Relaxed surfaces of TiGe2 (Fddd)

Miller indices refer to the conventional cell with roughly a = 5.0 Å, b = 8.6 Å, c = 8.8 Å. A slab's termination, or an adsorbate's site, needn't be the most stable one. Unless it was free, the lattice is the bulk crystal's, which may come from another functional.

A (131) slab with O added as an adsorbate (12 Ge, 1 O and 6 Ti atoms), relaxed in RPBE with the first 9 atoms held:
19
Lattice="5.1249 0 0 -1.2912 7.9595 0 0 0 20.2121" pbc="T T F"
Ge 1.304 2.185 6.035
Ge 3.761 7.613 6.14
Ti 2.588 4.884 6.336
Ge 0.02 5.386 6.384
Ge 3.851 2.567 6.739
Ti 1.239 7.911 6.854
Ge 1.247 3.758 8.475
Ti 0.007 1.141 8.618
Ge 2.581 6.496 8.59
Ti 3.849 4.189 8.987
Ge 2.578 1.606 9.185
Ge -0.01 6.817 9.259
Ge 3.979 0.286 11
Ge 0.048 2.849 11.013
Ti 1.017 5.497 11.285
Ti 1.385 0.307 11.635
Ge 3.549 4.884 11.767
Ge 2.44 2.691 12.245
O 0.513 6.768 12.579

A (131) slab with O added as an adsorbate (12 Ge, 1 O and 6 Ti atoms), relaxed in RPBE with the first 9 atoms held:
19
Lattice="5.1249 0 0 -1.2912 7.9595 0 0 0 20.2121" pbc="T T F"
Ge 1.304 2.185 6.035
Ge 3.761 7.613 6.14
Ti 2.588 4.884 6.336
Ge 0.02 5.386 6.384
Ge 3.851 2.567 6.739
Ti 1.239 7.911 6.854
Ge 1.247 3.758 8.475
Ti 0.007 1.141 8.618
Ge 2.581 6.496 8.59
Ti 3.841 4.188 9.005
Ge -0.023 6.757 9.09
Ge 2.6 1.586 9.196
Ti 1.37 5.386 10.841
Ge 0.036 2.855 10.955
Ge 2.575 7.847 11.027
Ge 2.672 3.204 11.632
Ge 3.975 5.561 11.601
Ti 1.287 0.497 11.734
O 1.143 0.527 13.366

A (131) slab with CO added as an adsorbate (1 C, 12 Ge, 1 O and 6 Ti atoms), relaxed in RPBE with the first 9 atoms held:
20
Lattice="5.1249 0 0 -1.2912 7.9595 0 0 0 20.2121" pbc="T T F"
Ge 1.304 2.185 6.035
Ge 3.761 7.613 6.14
Ti 2.588 4.884 6.336
Ge 0.02 5.386 6.384
Ge 3.851 2.567 6.739
Ti 1.239 7.911 6.854
Ge 1.247 3.758 8.475
Ti 0.007 1.141 8.618
Ge 2.581 6.496 8.59
Ti 3.845 4.155 9.046
Ge 2.591 1.596 9.245
Ge -0.004 6.848 9.216
Ge 3.939 -0.001 11.013
Ge 0.034 2.817 10.977
Ti 1.185 5.464 11.108
Ti 1.356 0.43 11.645
Ge 3.749 5.368 11.616
Ge 2.564 2.935 11.854
C 0.602 6.502 12.691
O 0.264 7.432 13.461

A (131) slab with CO added as an adsorbate (1 C, 12 Ge, 1 O and 6 Ti atoms), relaxed in RPBE with the first 9 atoms held:
20
Lattice="5.1249 0 0 -1.2912 7.9595 0 0 0 20.2121" pbc="T T F"
Ge 1.304 2.185 6.035
Ge 3.761 7.613 6.14
Ti 2.588 4.884 6.336
Ge 0.02 5.386 6.384
Ge 3.851 2.567 6.739
Ti 1.239 7.911 6.854
Ge 1.247 3.758 8.475
Ti 0.007 1.141 8.618
Ge 2.581 6.496 8.59
Ti 3.839 4.197 9.072
Ge -0.026 6.812 9.136
Ge 2.593 1.589 9.257
Ti 1.319 5.385 10.857
Ge -0.004 2.776 10.982
Ge 2.537 7.901 11.317
Ti 1.247 0.466 11.464
Ge 3.919 5.663 11.564
Ge 2.541 3.163 11.74
C 0.662 0.911 13.447
O 0.345 1.14 14.537

A (131) slab (12 Ge and 6 Ti atoms), relaxed in RPBE with the first 9 atoms held:
18
Lattice="5.1249 0 0 -1.2912 7.9595 0 0 0 20.2121" pbc="T T F"
Ge 1.304 2.185 6.035
Ge 3.761 7.613 6.14
Ti 2.588 4.884 6.336
Ge 0.02 5.386 6.384
Ge 3.851 2.567 6.739
Ti 1.239 7.911 6.854
Ge 1.247 3.758 8.475
Ti 0.007 1.141 8.618
Ge 2.581 6.496 8.59
Ti 3.835 4.2 9.103
Ge -0.025 6.816 9.13
Ge 2.6 1.577 9.255
Ti 1.307 5.389 10.865
Ge -0.005 2.771 10.976
Ti 1.252 0.454 11.392
Ge 2.525 7.92 11.366
Ge 3.91 5.69 11.563
Ge 2.522 3.148 11.723

A (131) slab (20 Ge and 10 Ti atoms), relaxed in r2SCAN:
30
Lattice="5.0488 0 0 -1.2882 7.8349 0 0 0 24.9122" pbc="T T F"
Ge 1.244 2.112 7.281
Ge 3.735 7.488 7.371
Ti 2.58 4.834 7.575
Ge 0.053 5.342 7.603
Ge 3.775 2.542 7.954
Ti 1.244 7.789 8.078
Ge 1.219 3.748 9.648
Ti -0.001 1.123 9.782
Ge 2.581 6.376 9.785
Ge 2.517 1.573 10.338
Ti 3.774 4.117 10.321
Ge 0.028 6.747 10.344
Ge 0.01 2.717 12.146
Ti 1.274 5.324 12.128
Ge 3.792 0.122 12.167
Ge 3.799 5.714 12.745
Ti 1.268 0.512 12.784
Ge 2.531 3.119 12.766
Ti 3.817 1.719 14.591
Ge 0.025 4.263 14.574
Ge 1.225 6.924 14.568
Ti 2.543 4.713 15.13
Ge 3.722 7.295 15.127
Ge 1.322 2.088 15.264
Ti 0.01 5.882 16.834
Ge 3.816 3.294 16.958
Ge 2.489 0.494 17.309
Ti -0.038 1.002 17.337
Ge 2.568 6.183 17.541
Ge 1.298 3.724 17.631

A (313) slab (32 Ge and 16 Ti atoms), relaxed in r2SCAN:
48
Lattice="5.0488 0 0 1.2535 13.1096 0 0 0 26.0482" pbc="T T F"
Ge 1.113 6.953 7.526
Ge 2.752 4.906 7.569
Ti 3.697 7.392 7.986
Ti 1.273 9.493 8.34
Ge 3.77 10.059 8.251
Ge 6.049 12.183 8.582
Ge 2.361 0.228 8.72
Ge 4.963 2.264 9.1
Ti 2.477 2.906 9.273
Ti 5.04 5.017 9.561
Ge 2.498 5.743 9.879
Ge 5.145 7.769 10.115
Ge 2.628 8.51 10.281
Ge 5.069 10.63 10.572
Ti 2.568 11.336 10.61
Ti 3.836 0.321 11.008
Ge 1.271 1.014 11.067
Ge 3.803 3.14 11.483
Ge 1.258 3.871 11.608
Ge 3.827 6.005 12.041
Ti 1.29 6.703 12.16
Ti 3.812 8.822 12.548
Ge 1.289 9.548 12.659
Ge 3.799 11.648 12.956
Ge 1.284 12.394 13.092
Ge 2.541 1.384 13.389
Ti 5.067 2.11 13.5
Ti 2.54 4.23 13.888
Ge 5.052 4.927 14.007
Ge 2.571 7.062 14.44
Ge 5.076 7.792 14.565
Ge 2.559 9.918 14.981
Ti 5.043 10.611 15.04
Ti 2.515 12.706 15.438
Ge 3.81 0.302 15.476
Ge 1.202 2.422 15.767
Ge 3.734 3.163 15.933
Ge 1.332 5.189 16.169
Ti 3.839 5.915 16.487
Ti 1.353 8.026 16.775
Ge 3.916 8.668 16.948
Ge 1.469 10.704 17.329
Ge 4.083 11.859 17.466
Ti 2.557 1.439 17.708
Ge 5.109 0.874 17.797
Ti 5.182 3.54 18.063
Ge 2.717 3.979 18.522
Ge 1.078 6.026 18.479

A (151) slab (28 Ge and 14 Ti atoms), relaxed in r2SCAN:
42
Lattice="5.0488 0 0 1.2189 11.7263 0 0 0 26.0371" pbc="T T F"
Ge 1.192 3.107 7.399
Ge 2.623 5.325 7.675
Ti 3.712 2.909 8.168
Ge 5.015 5.26 8.5
Ti 3.806 7.615 8.592
Ge 1.274 8.132 8.826
Ge 4.914 10.241 8.974
Ge 5.076 0.949 9.217
Ti 2.455 10.423 9.735
Ge 2.53 1.216 10.058
Ti 1.291 3.551 10.086
Ge 2.501 6.124 10.424
Ge 3.799 3.861 10.696
Ti 5.053 6.342 11.142
Ge 3.832 8.67 11.105
Ti 5.007 11.215 11.603
Ge 1.277 8.91 11.748
Ge 5.037 2.039 12.109
Ge 2.486 11.491 12.28
Ge 1.266 4.614 12.681
Ti 2.513 2.308 12.765
Ti 2.536 7.192 13.272
Ge 3.783 4.886 13.356
Ge 3.782 9.736 13.757
Ge 5.06 7.461 13.928
Ge 3.772 0.591 14.289
Ti 1.26 10.012 14.434
Ge 1.217 0.83 14.932
Ti 5.045 3.158 14.895
Ge 1.25 5.639 15.341
Ge 2.548 3.377 15.613
Ti 3.758 5.949 15.951
Ge 2.519 8.284 15.979
Ti 3.812 10.804 16.302
Ge 5.022 8.552 16.821
Ge 1.354 10.985 17.063
Ge 3.775 1.368 17.211
Ti 1.242 1.886 17.445
Ge 5.083 4.24 17.537
Ti 1.337 6.591 17.869
Ge 2.425 4.175 18.362
Ge 3.857 6.393 18.638

A (130) slab (36 Ge and 18 Ti atoms), relaxed in r2SCAN:
54
Lattice="8.6907 0 0 0 8.7548 0 0 0 24.6951" pbc="T T F"
Ge 0.361 0.989 7.377
Ge 6.138 1.148 7.36
Ge 1.793 3.23 7.36
Ge 4.707 3.388 7.377
Ti 3.318 1.195 7.54
Ti 7.663 3.182 7.54
Ge 8.286 5.6 8.267
Ge 3.941 7.533 8.267
Ge 2.582 5.417 8.604
Ge 6.927 7.715 8.604
Ti 5.488 5.473 8.715
Ti 1.143 7.66 8.715
Ge 4.757 1.029 9.82
Ge 1.819 1.146 9.823
Ge 6.164 3.232 9.823
Ge 0.411 3.348 9.82
Ti 7.691 1.109 9.859
Ti 3.345 3.269 9.859
Ti 1.157 5.49 11.081
Ge 4.024 5.492 11.073
Ge 6.957 5.453 11.068
Ti 5.502 7.642 11.081
Ge 8.369 7.641 11.073
Ge 2.612 7.679 11.068
Ti 3.337 1.082 12.348
Ge 6.251 1.082 12.333
Ge 1.906 3.295 12.333
Ti 7.683 3.296 12.348
Ge 0.423 1.082 12.362
Ge 4.769 3.295 12.362
Ge 2.651 5.492 13.622
Ti 5.518 5.49 13.614
Ge 8.408 5.453 13.627
Ti 1.173 7.642 13.614
Ge 6.996 7.641 13.622
Ge 4.063 7.679 13.627
Ti 7.675 1.109 14.836
Ti 3.33 3.269 14.836
Ge 1.918 1.029 14.875
Ge 4.856 1.146 14.872
Ge 0.51 3.232 14.872
Ge 6.263 3.348 14.875
Ti 1.187 5.473 15.98
Ti 5.532 7.66 15.98
Ge 4.093 5.417 16.091
Ge 8.439 7.715 16.091
Ge 7.079 5.6 16.428
Ge 2.734 7.533 16.428
Ti 3.357 1.195 17.156
Ti 7.702 3.182 17.156
Ge 6.314 0.989 17.319
Ge 0.536 1.148 17.335
Ge 4.882 3.23 17.335
Ge 1.968 3.388 17.319

A (117) slab (36 Ge and 18 Ti atoms), relaxed in r2SCAN:
54
Lattice="4.9896 0 0 1.1003 15.8254 0 0 0 25.4142" pbc="T T F"
Ge 2.445 3.455 7.322
Ge 4.791 13.018 7.304
Ti 2.299 11.851 7.954
Ti 4.941 2.963 8.067
Ge 2.427 1.176 8.211
Ge 4.769 10.571 8.178
Ge 2.653 9.102 8.633
Ge 4.948 0.296 8.797
Ti 5.024 7.891 9.085
Ge 2.353 6.363 9.3
Ti 3.536 14.541 9.265
Ge 4.837 5.14 9.422
Ge 1.054 13.387 9.528
Ti 2.456 3.511 10.079
Ge 3.573 11.754 10.133
Ge 4.972 2.241 10.502
Ti 1.123 10.42 10.495
Ge 2.473 0.808 10.871
Ge 3.707 9.045 10.99
Ge 1.286 7.674 11.317
Ti 1.115 15.252 11.354
Ti 3.754 6.332 11.615
Ge 3.627 13.849 11.766
Ge 1.147 4.941 11.863
Ge 1.156 12.464 12.153
Ge 3.684 3.521 12.383
Ti 3.678 11.071 12.631
Ti 1.227 2.123 12.783
Ge 1.222 9.674 13.031
Ge 3.749 0.73 13.261
Ge 3.758 8.254 13.551
Ge 2.378 15.171 13.648
Ti 1.151 6.863 13.799
Ge 3.62 5.521 14.097
Ti 4.891 13.768 14.061
Ge 1.199 4.149 14.424
Ge 2.433 12.386 14.543
Ti 3.783 2.775 14.919
Ge 4.923 10.953 14.912
Ge 1.332 1.44 15.282
Ti 2.45 9.683 15.335
Ge 4.952 15.633 15.886
Ge 5.059 8.055 15.992
Ge 2.553 6.831 16.114
Ti 2.469 14.478 16.149
Ti 4.871 5.304 16.329
Ge 4.947 12.898 16.617
Ge 2.253 4.093 16.782
Ge 5.126 2.624 17.237
Ge 2.479 12.019 17.204
Ti 4.954 10.231 17.347
Ti 2.606 1.343 17.46
Ge 0.115 0.177 18.11
Ge 2.461 9.739 18.092

A (011) slab (20 Ge and 10 Ti atoms), relaxed in r2SCAN:
30
Lattice="5.0315 0 0 0 6.1424 0 0 0 29.0439" pbc="T T F"
Ge 3.182 0.841 7.384
Ge 4.365 3.912 7.384
Ti 0.624 0.059 8.436
Ti 1.891 3.13 8.436
Ge 4.4 2.138 9.316
Ge 3.147 5.209 9.316
Ge 1.902 1.148 10.406
Ge 0.614 4.219 10.406
Ti 4.394 0.133 11.433
Ti 3.153 3.205 11.433
Ge 0.635 2.154 12.492
Ge 1.881 5.225 12.492
Ge 3.146 1.181 13.483
Ge 4.402 4.252 13.483
Ti 0.629 0.169 14.522
Ti 1.886 3.241 14.522
Ge 4.402 2.229 15.561
Ge 3.146 5.301 15.561
Ge 1.881 1.256 16.552
Ge 0.635 4.327 16.552
Ti 4.394 0.205 17.611
Ti 3.153 3.277 17.611
Ge 0.614 2.262 18.637
Ge 1.902 5.333 18.637
Ge 3.147 1.272 19.728
Ge 4.4 4.343 19.728
Ti 0.624 0.28 20.608
Ti 1.891 3.351 20.608
Ge 4.365 2.569 21.66
Ge 3.182 5.64 21.66

A (115) slab (28 Ge and 14 Ti atoms), relaxed in r2SCAN:
42
Lattice="4.9896 0 0 -1.3525 11.7116 0 0 0 25.9295" pbc="T T F"
Ge 3.805 3.281 7.184
Ge 3.782 8.884 7.691
Ti 1.307 2.867 7.963
Ge 3.755 1.104 8.265
Ti 1.226 7.76 8.439
Ge 1.295 0.254 8.886
Ge 3.655 6.551 8.883
Ge 1.294 5.111 9.17
Ti 2.416 10.475 9.515
Ti 3.76 3.58 9.91
Ge -0.063 9.372 9.914
Ge 1.273 2.33 10.452
Ge 2.391 7.814 10.693
Ge 3.784 1.005 10.946
Ti -0.02 6.493 11.134
Ge 2.456 5.133 11.618
Ti -0.06 11.38 11.557
Ge 2.455 10.028 12.082
Ge 0.022 3.845 12.206
Ge -0.057 8.671 12.599
Ti 2.54 2.522 12.735
Ti 2.45 7.295 13.195
Ge 0.057 1.146 13.33
Ge -0.022 5.972 13.724
Ge 1.182 11.501 13.847
Ge 2.534 4.684 14.311
Ti 3.697 10.149 14.372
Ti 0.02 3.324 14.796
Ge 1.206 8.812 14.984
Ge 2.598 2.003 15.237
Ge 3.716 7.487 15.478
Ge 0.063 0.445 16.015
Ti 1.23 6.237 16.019
Ti 1.221 11.054 16.415
Ge 3.696 4.705 16.759
Ge 1.334 3.266 17.047
Ge 3.695 9.563 17.043
Ti 3.763 2.056 17.491
Ge 1.234 8.713 17.664
Ti 3.682 6.95 17.966
Ge 1.208 0.933 18.239
Ge 1.185 6.536 18.746

A (013) slab (32 Ge and 16 Ti atoms), relaxed in r2SCAN:
48
Lattice="5.0315 0 0 0 13.648 0 0 0 25.3017" pbc="T T F"
Ge 0.556 2.817 7.347
Ge 4.476 9.641 7.347
Ti 3.067 2.017 7.995
Ti 1.964 8.841 7.995
Ge 0.419 0.415 8.3
Ge 4.612 7.239 8.3
Ge 2.19 6.207 8.481
Ge 2.841 13.031 8.481
Ti 4.334 4.678 9.169
Ti 0.698 11.502 9.169
Ge 1.79 3.51 9.578
Ge 3.242 10.334 9.578
Ge 4.415 2.058 10.165
Ge 0.617 8.882 10.165
Ti 1.884 0.762 10.626
Ti 3.148 7.586 10.626
Ge 0.697 6.121 10.914
Ge 4.335 12.945 10.914
Ge 3.158 4.832 11.489
Ge 1.874 11.656 11.489
Ti 0.626 3.453 12.001
Ti 4.405 10.277 12.001
Ge 3.099 2.155 12.447
Ge 1.933 8.979 12.447
Ge 0.583 0.718 12.855
Ge 4.449 7.542 12.855
Ti 1.89 6.245 13.3
Ti 3.142 13.069 13.3
Ge 4.389 4.866 13.812
Ge 0.642 11.69 13.812
Ge 1.819 3.576 14.388
Ge 3.212 10.4 14.388
Ti 4.4 2.111 14.676
Ti 0.632 8.935 14.676
Ge 1.899 0.815 15.136
Ge 3.132 7.639 15.136
Ge 0.726 6.187 15.724
Ge 4.305 13.011 15.724
Ti 3.214 5.019 16.133
Ti 1.818 11.843 16.133
Ge 0.325 3.49 16.821
Ge 4.706 10.314 16.821
Ge 2.935 2.458 17.002
Ge 2.097 9.282 17.002
Ti 0.552 0.856 17.307
Ti 4.48 7.68 17.307
Ge 3.071 0.057 17.955
Ge 1.96 6.881 17.955

A (153) slab (32 Ge and 16 Ti atoms), relaxed in r2SCAN:
48
Lattice="7.9401 0 0 -2.3692 8.397 0 0 0 25.9845" pbc="T T F"
Ge 5.953 0.696 7.277
Ge 0.065 7.862 7.898
Ti 3.651 2.094 8.053
Ti 0.451 1.237 8.338
Ge 1.189 3.694 8.316
Ge 6.107 2.813 8.646
Ge -1.216 5.386 8.705
Ge 3.58 4.56 8.887
Ti 4.482 6.994 9.301
Ge 4.564 0.064 9.383
Ti 1.248 6.017 9.624
Ge 2.101 1.772 10.231
Ge -1.096 7.659 10.151
Ge 6.813 0.857 10.573
Ti -0.275 3.341 10.691
Ti 4.507 2.424 10.974
Ge 5.248 4.919 11.091
Ge 2.132 4.038 11.477
Ge 2.904 6.537 11.599
Ge -0.278 5.601 11.974
Ti 0.522 8.095 12.127
Ti 5.296 7.178 12.454
Ge 0.472 1.288 12.617
Ge 5.273 0.387 12.958
Ge 6.08 2.899 13.027
Ge 2.941 1.999 13.368
Ti 3.688 4.506 13.531
Ti 0.522 3.588 13.857
Ge 1.322 6.082 14.011
Ge 6.08 5.146 14.386
Ge -1.089 7.646 14.507
Ge 3.736 6.765 14.893
Ti 6.846 0.863 15.01
Ti 1.318 8.342 15.294
Ge 4.54 2.43 15.412
Ge 1.312 1.514 15.754
Ge 2.139 4.025 15.833
Ti -0.205 5.666 16.361
Ge 6.789 3.222 16.601
Ti 4.502 4.69 16.683
Ge 5.404 7.124 17.097
Ge 5.246 0.474 17.338
Ge 2.259 6.297 17.28
Ti 2.962 2.05 17.646
Ge -0.145 7.99 17.668
Ti -0.238 1.193 17.931
Ge 0.978 3.822 18.087
Ge 5.4 2.59 18.707

A (117) slab (36 Ge and 18 Ti atoms), relaxed in r2SCAN:
54
Lattice="4.9896 0 0 1.1003 15.8254 0 0 0 26.0152" pbc="T T F"
Ge 3.814 2.564 7.087
Ti 1.321 2.092 7.834
Ge 3.762 0.291 7.924
Ge 3.796 8.18 8.15
Ge 2.399 15.26 8.565
Ti 1.226 6.935 8.783
Ge 3.65 5.727 9.119
Ti 4.884 13.774 9.084
Ge 1.291 4.218 9.255
Ge 2.352 12.22 9.306
Ge 4.89 11.064 9.558
Ti 3.76 2.626 9.84
Ti 2.423 9.521 10.128
Ge 1.277 1.363 10.267
Ge 4.932 8.396 10.412
Ge 4.872 15.786 10.641
Ge 2.383 6.783 11.045
Ti 2.4 14.32 11.039
Ti 4.973 5.406 11.343
Ge 4.923 12.896 11.475
Ge 2.46 4.006 11.685
Ge 2.417 11.584 11.794
Ge 4.998 2.65 12.154
Ti 4.908 10.216 12.224
Ti 2.551 1.285 12.539
Ge 2.433 8.831 12.658
Ge 4.92 7.443 13.028
Ge 1.17 15.647 12.988
Ge 3.657 14.259 13.357
Ti 2.439 5.98 13.476
Ti 1.181 12.874 13.791
Ge 4.982 4.615 13.861
Ge 3.673 11.506 14.221
Ge 2.529 3.259 14.331
Ge 1.167 10.194 14.541
Ti 5.006 1.859 14.672
Ge 2.607 0.482 14.97
Ti 3.69 8.771 14.976
Ge 1.218 7.305 15.375
Ge 1.158 14.694 15.603
Ge 3.712 5.902 15.748
Ti 3.667 13.57 15.887
Ti 1.229 4.639 16.175
Ge 1.2 12.026 16.457
Ge 3.738 10.87 16.709
Ge 3.699 3.047 16.76
Ge 1.339 1.538 16.896
Ti 1.206 9.316 16.931
Ti 3.763 0.33 17.232
Ge 3.691 7.831 17.45
Ge 2.294 14.911 17.865
Ge 1.228 6.974 18.091
Ti 3.669 5.173 18.181
Ge 1.176 4.701 18.928

A (012) slab (24 Ge and 12 Ti atoms), relaxed in r2SCAN:
36
Lattice="5.0315 0 0 -2.5157 9.666 0 0 0 26.7422" pbc="T T F"
Ge 0.663 7.095 7.41
Ti 3.137 6.369 8.168
Ge 4.498 0.58 8.286
Ge 0.522 4.871 8.716
Ti -0.59 9.159 9.018
Ge 2.939 3.88 9.13
Ge 1.853 8.028 9.59
Ti 0.663 2.501 9.967
Ge -0.595 6.706 10.328
Ge 3.176 1.383 10.351
Ti 1.872 5.532 11.013
Ge -1.881 9.657 11.238
Ge -0.719 4.13 11.528
Ti 0.635 8.362 11.917
Ge 1.883 2.919 12.232
Ge 3.151 7.092 12.598
Ti 4.399 1.644 12.836
Ge 0.588 5.8 13.254
Ge 1.928 0.393 13.488
Ti 3.148 4.549 13.906
Ge 1.88 8.767 14.145
Ge 0.633 3.274 14.51
Ti -0.635 7.497 14.826
Ge 3.235 2.064 15.214
Ge 1.881 6.202 15.504
Ti 0.643 0.661 15.729
Ge -0.661 4.81 16.391
Ge 0.595 9.153 16.414
Ti 1.853 3.693 16.776
Ge -1.853 7.831 17.152
Ge -0.423 2.313 17.612
Ti 0.59 6.7 17.724
Ge 1.994 1.322 18.026
Ge 3.049 5.614 18.456
Ti 1.894 9.49 18.574
Ge -0.663 8.764 19.333

A (151) slab (28 Ge and 14 Ti atoms), relaxed in r2SCAN:
42
Lattice="5.0488 0 0 1.2189 11.7263 0 0 0 25.5203" pbc="T T F"
Ti 1.408 0.448 7.623
Ge 3.939 0.901 7.576
Ge 4.043 10.019 7.696
Ge 2.541 3.02 7.894
Ge 3.805 5.496 8.33
Ti 5.082 3.164 8.627
Ge 1.251 5.717 9.015
Ti 5.029 8.055 9.081
Ge 1.174 10.636 9.311
Ge 2.499 8.39 9.489
Ge 1.341 1.469 10.071
Ti 3.729 10.89 10.26
Ti 2.523 3.975 10.546
Ge 3.835 1.722 10.682
Ge 3.733 6.545 11.022
Ge 5.049 4.31 11.167
Ge 5.034 9.099 11.633
Ti 1.228 6.807 11.717
Ti 1.228 11.643 12.07
Ge 2.5 9.348 12.258
Ge 1.266 2.523 12.684
Ge 2.529 0.199 12.836
Ge 2.514 5.1 13.262
Ti 3.786 2.805 13.45
Ti 3.786 7.641 13.804
Ge 5.029 5.349 13.887
Ge 5.014 10.138 14.353
Ge 1.281 7.902 14.498
Ge 5.009 1 14.838
Ti 2.491 10.473 14.974
Ti 1.285 3.557 15.26
Ge 2.455 1.252 15.449
Ge 2.516 6.058 16.032
Ge 3.841 3.812 16.209
Ti 5.034 6.393 16.44
Ge 3.763 8.731 16.506
Ti 4.981 11.284 16.894
Ge 1.209 8.952 17.19
Ge 2.474 11.428 17.626
Ge 0.972 4.429 17.825
Ge 4.905 1.82 17.944
Ti 2.387 2.273 17.898

A (113) slab (20 Ge and 10 Ti atoms), relaxed in r2SCAN:
30
Lattice="4.9896 0 0 1.1843 7.8512 0 0 0 26.6058" pbc="T T F"
Ge 5.051 5.754 7.365
Ge 5.034 0.39 7.794
Ti 2.521 4.97 8.235
Ti 3.685 7.767 8.784
Ge 4.899 3.563 8.973
Ge 2.411 2.487 9.334
Ge 1.218 6.609 9.671
Ge 3.784 5.431 10.428
Ti 5.006 1.256 10.547
Ti 1.255 4.268 11.203
Ge 2.549 0.115 11.338
Ge 3.697 3.04 11.949
Ge 1.202 6.659 12.248
Ge 1.251 1.884 12.759
Ti 3.734 5.484 13.033
Ti 3.792 0.671 13.573
Ge 1.286 4.271 13.846
Ge 2.519 7.347 14.358
Ge 3.829 3.115 14.657
Ge 4.977 6.04 15.268
Ti 1.282 1.887 15.402
Ti 2.52 4.899 16.059
Ge 3.743 0.725 16.178
Ge 2.503 7.398 16.934
Ge 5.116 3.668 17.271
Ge 2.628 2.592 17.633
Ti 5.026 6.239 17.821
Ti 5.005 1.185 18.371
Ge 2.492 5.765 18.812
Ge 2.475 0.402 19.24
